Relaxed surfaces of CaHfO3 (P42mc)

Miller indices refer to the conventional cell with roughly a = 8.0 Å, c = 8.0 Å. A slab's termination, or an adsorbate's site, needn't be the most stable one. Unless it was free, the lattice is the bulk crystal's, which may come from another functional.

A (100) slab (16 Ca, 16 Hf and 48 O atoms), relaxed in r2SCAN with the first 28 atoms held:
80
Lattice="8.0002 0 0 0 8.0145 0 0 0 29.5108" pbc="T T F"
O 0.424 0 13.147
O 6.028 1.61 13.149
O 4.307 4.007 13.083
O 6.028 6.405 13.149
Hf 0.054 2.036 13.547
Hf 4.054 1.978 13.489
Hf 0.054 5.979 13.547
Hf 4.054 6.037 13.489
O 7.494 4.007 13.794
O 2.028 2.375 13.915
O 2.028 5.639 13.915
O 3.702 0 13.986
Ca 1.879 0 15.524
Ca 5.879 0 15.524
O 7.702 1.538 15.524
O 4.424 2.378 15.524
Ca 2.44 4.007 15.524
Ca 6.017 4.007 15.524
O 4.424 5.637 15.524
O 7.702 6.476 15.524
O 3.702 0 17.063
O 2.028 2.375 17.134
O 2.028 5.639 17.134
O 7.494 4.007 17.255
Hf 0.054 2.036 17.502
Hf 0.054 5.979 17.502
Hf 4.054 1.978 17.56
Hf 4.054 6.037 17.56
O 7.817 1.536 7.535
O 4.363 2.476 7.532
Ca 5.969 4.007 7.523
O 4.363 5.538 7.532
O 7.817 6.478 7.535
Ca 2.655 4.007 7.596
Ca 1.579 0 7.81
Ca 6.122 0 7.857
O 3.629 0 9.008
O 2.031 2.454 9.149
O 2.031 5.56 9.149
O 7.38 4.007 9.262
Hf 4.067 1.975 9.502
Hf 0.044 2.089 9.468
Hf 0.044 5.925 9.468
Hf 4.067 6.04 9.502
O 6.036 1.51 9.807
O 6.036 6.504 9.807
O 0.467 0 9.863
O 4.345 4.007 9.981
Ca 2.038 0 11.53
Ca 6.472 0 11.531
O 3.511 1.732 11.512
O 0.277 2.44 11.521
Ca 2.281 4.007 11.485
O 0.277 5.574 11.521
O 3.511 6.282 11.512
Ca 6.234 4.007 11.582
O 0.506 0 17.865
O 6.024 1.62 17.95
O 4.266 4.007 17.99
O 6.024 6.395 17.95
Ca 2.227 4.007 19.353
O 3.474 1.672 19.512
O 0.425 2.463 19.547
O 0.425 5.552 19.547
O 3.474 6.343 19.512
Ca 6.057 4.007 19.613
Ca 1.824 0 19.789
Ca 6.006 0 19.823
O 5.994 2.127 21.055
O 3.875 4.007 21.083
O 5.994 5.888 21.055
O 7.889 0 21.153
Hf 3.923 1.966 21.399
Hf 0.048 2.107 21.445
Hf 0.048 5.907 21.445
Hf 3.923 6.049 21.399
O 4.32 0 21.643
O 1.992 1.8 21.892
O 1.992 6.215 21.892
O 7.936 4.007 22.042

A (110) slab (16 Ca, 16 Hf and 48 O atoms), relaxed in r2SCAN with the first 28 atoms held:
80
Lattice="8.0002 0 0 0 11.3341 0 0 0 26.3541" pbc="T T F"
O 0.424 3.986 11.496
O 4.424 7.349 11.496
O 3.493 1.61 11.567
O 7.494 9.724 11.567
O 0.307 1.107 12.07
O 3.702 4.579 12.089
O 7.702 6.755 12.089
O 4.307 10.227 12.07
O 6.028 2.849 12.636
O 2.028 8.485 12.636
Hf 4.054 2.829 13.136
Hf 0.054 8.505 13.136
Ca 2.245 0 13.177
Ca 6.245 0 13.177
Hf 0.054 2.829 13.218
Ca 1.879 5.667 13.177
Ca 5.879 5.667 13.177
Hf 4.054 8.505 13.218
O 2.028 2.849 13.718
O 6.028 8.485 13.718
O 4.307 1.107 14.284
O 7.702 4.579 14.265
O 3.702 6.755 14.265
O 0.307 10.227 14.284
O 7.494 1.61 14.787
O 3.493 9.724 14.787
O 4.424 3.986 14.859
O 0.424 7.349 14.859
O 0.942 7.757 6.876
O 5.44 2.317 7.064
Hf 3.705 2.704 7.541
Hf 7.41 8.392 7.683
Ca 2.091 6.097 7.978
Ca 6.209 0.465 8.134
O 7.706 10.109 8.487
O 3.418 1.33 8.75
O 3.588 4.165 8.778
O 0.647 4.587 8.759
O 3.965 7.013 8.822
O 4.73 10.017 9.043
O 0.156 1.569 9.219
O 7.425 7.376 9.25
Ca 1.853 2.887 10.132
Hf 0.017 5.635 10.334
Hf 4.108 5.696 10.312
Ca 2.587 8.435 10.291
Hf 4.027 0.029 10.37
O 6.015 0.609 10.407
Ca 6.529 2.84 10.38
O 6.016 5.073 10.416
O 2.005 6.232 10.428
Ca 5.891 8.656 10.446
Hf 0.18 11.296 10.395
O 2.065 10.669 10.468
O 2.015 0.609 15.947
O 2.016 5.073 15.938
O 6.005 6.232 15.926
Ca 1.891 8.656 15.909
O 6.065 10.669 15.886
Hf 0.027 0.029 15.984
Ca 2.529 2.84 15.974
Hf 4.018 5.635 16.02
Hf 0.108 5.696 16.042
Hf 4.18 11.296 15.959
Ca 6.587 8.435 16.063
Ca 5.853 2.887 16.222
O 4.156 1.569 17.135
O 3.425 7.376 17.104
O 0.73 10.017 17.311
O 7.965 7.013 17.533
O 7.418 1.33 17.604
O 7.588 4.165 17.576
O 4.647 4.587 17.595
O 3.706 10.109 17.867
Ca 2.209 0.465 18.22
Ca 6.092 6.097 18.376
Hf 3.41 8.392 18.671
Hf 7.705 2.704 18.813
O 1.44 2.317 19.29
O 4.942 7.757 19.478

A (100) slab (16 Ca, 16 Hf and 48 O atoms), relaxed in r2SCAN with the first 29 atoms held:
80
Lattice="8.0002 0 0 0 8.0145 0 0 0 29.4832" pbc="T T F"
O 3.702 0 13.055
O 2.028 2.375 13.127
O 2.028 5.639 13.127
O 7.494 4.007 13.247
Hf 0.054 2.036 13.495
Hf 0.054 5.979 13.495
Hf 4.054 1.978 13.553
Hf 4.054 6.037 13.553
O 0.424 0 13.895
O 6.028 1.61 13.892
O 6.028 6.405 13.892
O 4.307 4.007 13.959
Ca 2.017 0 15.524
Ca 6.44 0 15.524
O 3.493 1.73 15.524
O 0.307 2.441 15.524
Ca 2.245 4.007 15.524
Ca 6.245 4.007 15.524
O 0.307 5.573 15.524
O 3.493 6.284 15.524
O 4.307 4.007 17.09
O 0.424 0 17.154
O 6.028 1.61 17.156
O 6.028 6.405 17.156
Hf 4.054 1.978 17.496
Hf 4.054 6.037 17.496
Hf 0.054 2.036 17.554
Hf 0.054 5.979 17.554
O 7.494 4.007 17.802
O 3.51 1.888 7.501
O 7.929 2.258 7.517
O 7.929 5.756 7.517
O 3.51 6.126 7.501
Ca 2.299 0 7.647
Ca 6.657 0 7.703
Ca 6.438 4.007 7.714
Ca 2.282 4.007 7.796
O 0.54 0 9.149
O 4.492 4.007 9.116
O 6.027 1.436 9.335
O 6.027 6.578 9.335
Hf 4.078 1.975 9.426
Hf 4.078 6.039 9.426
Hf 0.094 2.029 9.536
Hf 0.094 5.985 9.536
O 3.505 0 9.8
O 2.032 2.535 9.779
O 7.478 4.007 9.771
O 2.032 5.479 9.779
Ca 5.937 0 11.44
O 7.776 1.513 11.521
O 4.366 2.377 11.515
Ca 2.464 4.007 11.537
Ca 5.967 4.007 11.507
O 4.366 5.637 11.515
O 7.776 6.502 11.521
Ca 1.864 0 11.592
O 3.737 0 18
O 2.029 2.368 17.985
O 2.029 5.647 17.985
Ca 5.858 0 19.306
O 7.643 1.548 19.549
O 4.585 2.316 19.5
O 4.585 5.699 19.5
O 7.643 6.467 19.549
Ca 2.064 0 19.672
Ca 2.159 4.007 19.829
Ca 6.204 4.007 19.812
O 4.219 0 21.075
O 2.098 1.884 21.095
O 0.203 4.007 21.098
O 2.098 6.13 21.095
Hf 0.037 1.911 21.442
Hf 4.174 2.034 21.395
Hf 4.174 5.981 21.395
Hf 0.037 6.104 21.442
O 3.8 4.007 21.614
O 6.101 2.229 21.901
O 6.101 5.786 21.901
O 0.144 0 22.011

A (001) slab (16 Ca, 16 Hf and 48 O atoms), relaxed in r2SCAN with the first 30 atoms held:
80
Lattice="8.0145 0 0 0 8.0145 0 0 0 29.5659" pbc="T T F"
Ca 4.007 4.007 11.876
Ca 4.007 0 12.071
O 1.73 4.007 13.125
O 6.284 4.007 13.125
O 0 1.538 13.333
O 0 6.476 13.333
Hf 1.978 2.036 13.685
Hf 6.037 2.036 13.685
Hf 1.978 5.979 13.685
Hf 6.037 5.979 13.685
O 4.007 2.441 13.938
O 4.007 5.573 13.938
O 2.378 0 14.056
O 5.637 0 14.056
Ca 0 0 15.51
Ca 4.007 0 15.648
O 1.61 2.375 15.66
O 6.405 2.375 15.66
O 1.61 5.639 15.66
O 6.405 5.639 15.66
Ca 4.007 4.007 15.876
Ca 0 4.007 16.072
O 4.007 1.73 17.125
O 4.007 6.284 17.125
O 1.538 0 17.333
O 6.476 0 17.333
Hf 2.036 1.978 17.685
Hf 5.979 1.978 17.685
Hf 2.036 6.037 17.685
Hf 5.979 6.037 17.685
O 1.521 2.413 7.72
O 6.485 2.41 7.718
O 2.451 5.886 7.712
O 5.577 5.885 7.714
Ca 8.013 0.716 7.775
Ca 4.013 7.636 7.789
Ca 8.006 4.017 7.989
Ca 4.016 4.127 7.999
O 4.007 1.761 8.989
O 1.466 0.099 9.415
O 6.553 0.099 9.421
Hf 2.08 2.072 9.657
Hf 5.937 2.07 9.665
Hf 2.059 6.139 9.676
Hf 5.962 6.142 9.683
O 0.002 5.621 9.772
O 4.009 6.813 9.813
O 2.514 4.097 9.982
O 5.507 4.097 9.979
O 8.013 2.46 10.09
Ca 0.021 0.064 11.481
Ca 0.001 4.153 11.588
O 2.419 1.669 11.69
O 5.58 1.678 11.691
O 2.186 6.442 11.731
O 5.822 6.437 11.732
O 0 2.36 18.124
O 2.43 4.006 18.08
O 5.584 4.006 18.08
O 0 5.661 18.132
Ca 8.013 0.007 19.407
O 2.289 1.49 19.689
O 5.726 1.489 19.689
O 2.311 6.506 19.694
O 5.706 6.507 19.694
Ca 0 4.011 19.829
Ca 4.007 4.025 20.018
Ca 4.007 0.003 20.241
O 0 1.823 21.234
O 0 6.199 21.236
O 1.833 4.009 21.367
O 6.183 4.009 21.368
Hf 1.994 1.928 21.574
Hf 6.021 1.928 21.575
Hf 1.995 6.09 21.581
Hf 6.019 6.09 21.582
O 4.008 2.234 21.667
O 4.007 5.782 21.703
O 2.199 0.003 22.16
O 5.816 0.003 22.161

A (101) slab (16 Ca, 16 Hf and 48 O atoms), relaxed in r2SCAN with the first 32 atoms held:
80
Lattice="8.0145 0 0 0 11.3241 0 0 0 25.8842" pbc="T T F"
O 4.007 4.069 10.987
O 4.007 10.423 11.447
Ca 0 6.979 11.453
Hf 2.036 4.29 11.559
Hf 5.979 4.29 11.559
Hf 1.978 9.957 11.554
Hf 6.037 9.957 11.554
Ca 4.007 1.576 11.713
O 0 9.356 11.657
Ca 0 1.714 11.851
Ca 4.007 7.376 11.851
O 0 4.269 12.104
O 1.61 0.268 12.712
O 6.405 0.268 12.712
O 2.375 5.946 12.696
O 5.639 5.946 12.696
O 2.441 3.033 13.172
O 5.573 3.033 13.172
O 2.378 8.778 13.255
O 5.637 8.778 13.255
O 0 7.179 13.83
O 4.007 0.846 14.205
Ca 0 9.805 14.285
Hf 2.036 1.417 14.426
Hf 5.979 1.417 14.426
O 0 1.963 14.406
Ca 0 4.241 14.382
Hf 1.978 7.075 14.431
Hf 6.037 7.075 14.431
Ca 4.007 9.903 14.382
Ca 4.007 4.402 14.544
O 4.007 6.967 14.897
O 2.151 8.99 7.89
O 5.863 8.99 7.89
O 1.986 3.336 7.958
O 6.028 3.336 7.958
O 0 1.084 8.229
O 4.007 6.562 8.433
Ca 0 4.508 8.524
O 0 7.09 8.463
Ca 0 10.009 8.467
Ca 4.007 4.249 8.602
O 4.007 1.218 8.757
Hf 1.912 1.587 8.82
Hf 6.103 1.587 8.82
Hf 2.077 7.288 8.764
Hf 5.938 7.288 8.764
Ca 4.007 10.138 8.838
O 1.794 10.972 9.803
O 6.221 10.972 9.803
O 1.601 5.458 9.962
O 6.413 5.458 9.962
O 2.289 8.127 10.533
O 5.725 8.127 10.533
O 1.743 2.419 10.588
O 6.271 2.419 10.588
O 1.8 5.224 15.431
O 6.214 5.224 15.431
O 1.621 10.972 15.497
O 6.394 10.972 15.497
O 2.229 2.524 16.147
O 5.786 2.524 16.147
O 1.687 8.221 16.097
O 6.327 8.221 16.097
Ca 0 1.498 17.199
Hf 1.962 4.427 17.227
Hf 6.052 4.427 17.227
O 4.007 9.61 17.206
Hf 1.929 10.095 17.224
Hf 6.086 10.095 17.224
Ca 4.007 7.19 17.268
Ca 4.007 1.619 17.474
O 0 3.811 17.546
O 4.007 4.14 17.461
Ca 0 7.317 17.53
O 0 9.631 17.836
O 2.043 0.49 18.096
O 5.972 0.49 18.096
O 1.985 6.167 18.07
O 6.029 6.167 18.07
